Relaxed structures from a DFT study of the aqueous equilibrium [SiO(OH)3]⁻ ⇌ [SiO2(OH)2]²⁻ + H⁺

They can include metastable forms and fragments. Learned potentials proposed many of the starting structures.

A dissolved species (2 H, 4 O and 1 Si atoms, charge -2, singlet), relaxed in B3LYP-D4 in a continuum of water:
7
pbc="F F F"
Si -0.148 -0.236 -0.464
O -1.21 -0.007 0.868
O -1.031 -0.054 -1.778
O 0.89 1.131 -0.382
O 0.719 -1.554 -0.208
H -0.826 -0.298 1.707
H 1.607 1.017 0.258

A dissolved species (2 H, 4 O and 1 Si atoms, charge -2, singlet), relaxed in B3LYP-D4 in a continuum of water:
7
pbc="F F F"
Si 0.121 0.377 -0.363
O 1.275 -0.199 0.774
O -0.786 1.489 0.341
O -0.857 -1.004 -0.669
O 0.93 0.674 -1.702
H -1.598 -1.074 -0.051
H 0.915 -0.264 1.67

A dissolved species with 12 outer waters (26 H, 16 O and 1 Si atoms, charge -2, singlet), relaxed in B3LYP-D4 in a continuum of water:
43
pbc="F F F"
Si 0.394 -0.634 -0.438
O 1.821 -0.874 0.413
O -0.583 0.385 0.344
O -0.349 -2.137 -0.486
O 0.804 -0.141 -1.91
H -1.219 -2.181 -0.019
H 1.707 -1.194 1.339
O -2.233 -1.255 3.41
H -1.598 -0.507 3.365
H -3.023 -0.888 3.834
O 1.552 -1.617 -3.908
H 1.275 -1.027 -3.129
H 1.22 -1.165 -4.697
O -0.175 2.978 -0.049
H 0.528 2.971 -0.729
H -0.363 1.999 0.079
O -0.215 -3.536 -2.867
H 0.397 -2.941 -3.356
H -0.315 -3.078 -2
O -1.496 0.743 -3.074
H -0.639 0.43 -2.677
H -2.131 0.676 -2.334
O 1.94 2.221 -1.813
H 2.313 2.454 -2.675
H 1.52 1.304 -1.921
O -2.996 0.354 -0.592
H -3.501 1.098 -0.232
H -2.064 0.431 -0.19
O -2.811 -2.094 0.79
H -3.076 -1.266 0.331
H -2.623 -1.807 1.714
O 1.429 2.862 2.253
H 2.155 2.381 1.793
H 0.809 3.045 1.508
O 3.241 1.493 0.58
H 2.936 1.881 -0.27
H 2.808 0.606 0.575
O -0.265 0.638 2.883
H -0.413 0.53 1.878
H 0.31 1.43 2.933
O 1.372 -1.522 3.064
H 0.804 -2.3 3.166
H 0.753 -0.745 3.114

A dissolved species with 12 outer waters (26 H, 16 O and 1 Si atoms, charge -2, singlet), relaxed in B3LYP-D4 in a continuum of water:
43
pbc="F F F"
Si -0.412 -0.706 -0.369
O 0.885 -1.157 0.595
O -1.221 0.522 0.298
O -1.392 -2.074 -0.349
O 0.155 -0.409 -1.841
H -2.339 -1.911 -0.572
H 0.664 -1.29 1.551
O -1.294 -3.878 1.691
H -1.619 -4.706 1.309
H -1.326 -3.229 0.944
O -2.072 0.091 2.716
H -2.133 0.952 3.153
H -1.765 0.292 1.767
O 0.322 2.686 0.317
H 0.623 2.665 -0.619
H -0.309 1.902 0.353
O 2.428 1.077 1.096
H 1.734 1.758 0.901
H 1.963 0.229 0.885
O -3.221 1.131 -1.338
H -2.477 0.974 -0.678
H -2.772 1.012 -2.204
O -1.65 0.426 -3.568
H -0.938 0.091 -2.934
H -1.24 1.169 -4.034
O 3.768 1.242 -1.29
H 3.412 1.217 -0.367
H 4.649 1.638 -1.23
O 1.201 2.029 -2.282
H 0.8 1.125 -2.12
H 2.147 1.901 -2.072
O 0.272 -1.258 3.279
H 0.92 -0.574 3.564
H -0.585 -0.773 3.196
O 2.153 0.753 3.818
H 2.346 0.917 2.862
H 2.985 0.423 4.19
O 2.65 -1.158 -2.428
H 1.703 -0.922 -2.207
H 3.161 -0.4 -2.084
O -4.026 -1.453 -0.954
H -3.852 -0.493 -1.142
H -4.299 -1.829 -1.804

A dissolved species with 12 outer waters (26 H, 16 O and 1 Si atoms, charge -2, singlet), relaxed in B3LYP-D4 in a continuum of water:
43
pbc="F F F"
Si 0.244 -0.478 0.657
O 0.774 -0.848 2.194
O -0.558 0.918 0.63
O -0.819 -1.747 0.326
O 1.438 -0.583 -0.418
H -1.651 -1.777 0.859
H 1.569 -0.365 2.521
O 2.983 1.485 -0.785
H 2.373 0.687 -0.641
H 2.577 1.981 -1.511
O -3.346 0.521 -2.097
H -4.096 0.461 -2.707
H -2.813 -0.308 -2.232
O 2.8 2.741 1.643
H 2.868 2.349 0.737
H 1.833 2.906 1.773
O -3.189 -1.628 1.709
H -3.327 -0.707 1.354
H -3.871 -2.171 1.287
O 2.884 -2.732 -0.584
H 3.155 -2.795 -1.512
H 2.337 -1.876 -0.526
O 0.57 -0.055 -2.891
H 0.948 -0.305 -1.997
H 0.082 0.771 -2.676
O -3.193 0.871 0.698
H -3.406 0.776 -0.254
H -2.185 0.905 0.705
O -1.668 -1.611 -2.316
H -1.423 -1.739 -1.369
H -0.886 -1.125 -2.674
O -0.928 2.056 -1.754
H -1.812 1.714 -1.991
H -0.754 1.644 -0.855
O 0.527 -4.163 -0.046
H 1.408 -3.782 -0.262
H -0.023 -3.362 0.113
O 3.028 0.466 3.098
H 2.951 0.7 4.035
H 2.989 1.334 2.611
O 0.097 2.975 2.048
H -0.316 3.732 1.609
H -0.172 2.164 1.493
